Relaxed structures from a DFT study of these cases:
- tetrakis(dimethylamido)hafnium adsorbed on a full inhibitor layer of trimethoxy(propyl)silane (bound by Si(nPr)(OMe)3 → SiC5H13O2* + CH3O*; 1.3 per nm²) on bare C54-TiSi2(001)
- the reaction Hf(NMe2)4 → C8H23HfN4* + H* (by C-H scission; Hf(NMe2)4 = tetrakis(dimethylamido)hafnium) at a full inhibitor layer of trimethoxy(propyl)silane (bound by Si(nPr)(OMe)3 → SiC5H13O2* + CH3O*; 1.3 per nm²) on bare C54-TiSi2(001)
- the reaction [CH3O]* + Hf(NMe2)4 → NMe2* + [CH3O]Hf(NMe2)3 (Hf(NMe2)4 = tetrakis(dimethylamido)hafnium) at a full inhibitor layer of trimethoxy(propyl)silane (bound by Si(nPr)(OMe)3 → SiC5H13O2* + CH3O*; 1.3 per nm²) on bare C54-TiSi2(001)
- the reaction Hf(NMe2)4 → Hf(NMe2)3* + NMe2* (Hf(NMe2)4 = tetrakis(dimethylamido)hafnium) at a full inhibitor layer of trimethoxy(propyl)silane (bound by Si(nPr)(OMe)3 → SiC5H13O2* + CH3O*; 1.3 per nm²) on bare C54-TiSi2(001)
- tetrakis(dimethylamido)hafnium adsorbed on a full inhibitor layer of trimethoxy(propyl)silane (bound by Si(nPr)(OMe)3 → SiC5H13O2* + CH3O*; 1.3 per nm²), less one molecule per cell, on bare C54-TiSi2(001)
- the reaction Hf(NMe2)4 → Hf(NMe2)3* + NMe2* (Hf(NMe2)4 = tetrakis(dimethylamido)hafnium) at a full inhibitor layer of trimethoxy(propyl)silane (bound by Si(nPr)(OMe)3 → SiC5H13O2* + CH3O*; 1.3 per nm²), less one molecule per cell, on bare C54-TiSi2(001)

They can include metastable forms and reference structures, such as a clean host or a free molecule. Learned potentials proposed many of the starting structures, and made any amorphous part.

A slab (C14H40HfN4O3Si65Ti32), relaxed in r2SCAN+rVV10 with the first 48 atoms held:
159
Lattice="12.5473 0 0 -1.763 12.492 0 0 0 25" pbc="T T F"
Si 4.962 0.254 6
Ti 2.242 0.781 6
Si 12.07 1.307 6
Si 9.447 1.816 6
Ti 6.727 2.342 6
Si 4.008 2.869 6
Si 1.384 3.377 6
Ti 11.212 3.904 6
Si 8.493 4.43 6
Si 5.869 4.939 6
Ti 3.15 5.465 6
Si 0.43 5.992 6
Si 10.354 6.5 6
Ti 7.634 7.027 6
Si 4.915 7.553 6
Si 2.292 8.062 6
Ti -0.428 8.588 6
Si 9.4 9.115 6
Si 6.776 9.623 6
Ti 4.057 10.15 6
Si 1.338 10.676 6
Si -1.286 11.184 6
Ti 8.542 11.711 6
Si 5.822 12.238 6
Ti 0 0 8.127
Si 9.828 0.527 8.127
Si 7.204 1.035 8.127
Ti 4.485 1.562 8.127
Si 1.765 2.088 8.127
Si 11.689 2.596 8.127
Ti 8.97 3.123 8.127
Si 6.25 3.65 8.127
Si 3.627 4.158 8.127
Ti 0.907 4.684 8.127
Si 10.735 5.211 8.127
Si 8.112 5.719 8.127
Ti 5.392 6.246 8.127
Si 2.673 6.773 8.127
Si 0.049 7.281 8.127
Ti 9.877 7.808 8.127
Si 7.158 8.334 8.127
Si 4.534 8.842 8.127
Ti 1.815 9.369 8.127
Si -0.905 9.896 8.127
Si 9.019 10.404 8.127
Ti 6.299 10.931 8.127
Si 3.58 11.457 8.127
Si 0.956 11.965 8.127
Ti 6.265 0.013 10.242
Si 9.866 4.191 10.2
Si 8.934 6.78 10.227
Si 10.832 8.802 10.25
Si 9.869 11.428 10.237
Si 3.564 0.532 10.31
Si 0.941 1.053 10.28
Si 8.016 2.112 10.286
Si 5.402 2.593 10.32
Ti 2.693 3.145 10.296
Si -0.019 3.631 10.271
Ti 7.165 4.707 10.264
Si 1.879 5.698 10.342
Ti -0.879 6.239 10.258
Si 6.321 7.322 10.316
Ti 3.618 7.802 10.271
Si 0.934 8.274 10.264
Ti 8.104 9.385 10.289
Si 5.358 9.909 10.336
Si 2.735 10.409 10.296
Ti 0.009 10.926 10.299
Si 7.199 12.002 10.279
Ti 10.758 1.541 10.352
Si 4.448 5.217 10.351
Si 10.219 3.085 12.243
Si -0.379 4.86 12.324
Ti 9.413 5.472 12.346
Si 8.647 7.94 12.311
Si 0.554 9.468 12.309
Ti 10.37 10.111 12.336
Si 7.589 10.823 12.347
Si 5.799 1.271 12.407
Si 3.117 1.77 12.379
Si 7.652 3.387 12.359
Si 6.724 6.07 12.389
Si 11.146 7.577 12.358
Si 3.172 9.167 12.353
Si 4.999 11.28 12.405
Si -0.537 12.339 12.351
Si 11.216 0.037 12.457
Ti 8.489 0.837 12.514
Ti 0.369 2.339 12.489
Si 4.117 6.618 12.489
Ti 4.944 3.869 12.61
Si 2.174 4.323 12.577
Ti 1.351 7.009 12.581
Ti 2.25 11.689 12.637
Ti 5.905 8.662 12.683
H 9.802 10.336 14.493
O 2.131 11.639 14.45
Si 10.982 0.784 14.586
O 9.342 1.241 14.608
O 12.086 2.092 14.615
N 6.096 8.893 14.642
N 4.754 3.937 14.749
Hf 3.259 5.597 14.709
N 1.345 6.779 14.718
H -1.049 9.775 14.789
H -0.174 5.33 14.93
H 7.771 7.642 14.925
H 4.411 10.132 14.929
H 3.552 2.233 15.054
H 6.829 4.248 15.162
H 5.862 5.704 15.19
H 2.762 8.314 15.155
H 1.092 8.845 15.193
C 10.592 10.173 15.254
H 5.26 1.969 15.389
C 0.168 6.248 15.407
H -0.668 6.963 15.375
C 1.749 8.002 15.44
C 5.357 9.878 15.407
C 4.445 2.701 15.471
H 0.872 3.389 15.458
C 5.844 4.634 15.453
C 7.19 8.4 15.452
H 5.933 10.816 15.512
H -0.937 12.053 15.458
H 7.619 1.75 15.603
H 8.866 3.017 15.566
C 8.689 1.943 15.673
H 7.874 9.217 15.733
C 0.144 2.649 15.791
C 2.236 11.76 15.822
H 10.184 9.399 15.906
C 10.851 11.478 16.001
H 3.248 12.074 16.113
H 3.288 0.013 16.205
C 9.561 12.309 16.16
H 2.022 10.802 16.317
H 0.661 1.871 16.36
H 11.938 3.132 16.419
H 6.824 7.958 16.393
H 5.144 9.516 16.425
H 8.713 11.65 16.376
H 4.275 2.91 16.537
H 5.719 4.553 16.538
H 0.399 6.042 16.464
H 4.656 7.418 16.536
H 1.728 7.833 16.523
H 9.063 1.592 16.639
N 3.379 5.779 16.78
H 11.401 0.503 17.012
H -1.265 11.248 16.98
C 4.193 6.829 17.337
H 2.161 4.175 17.359
C 2.762 4.976 17.802
H 5.011 6.437 17.966
H 3.614 7.532 17.961
H 3.505 4.499 18.465
H 2.094 5.568 18.452
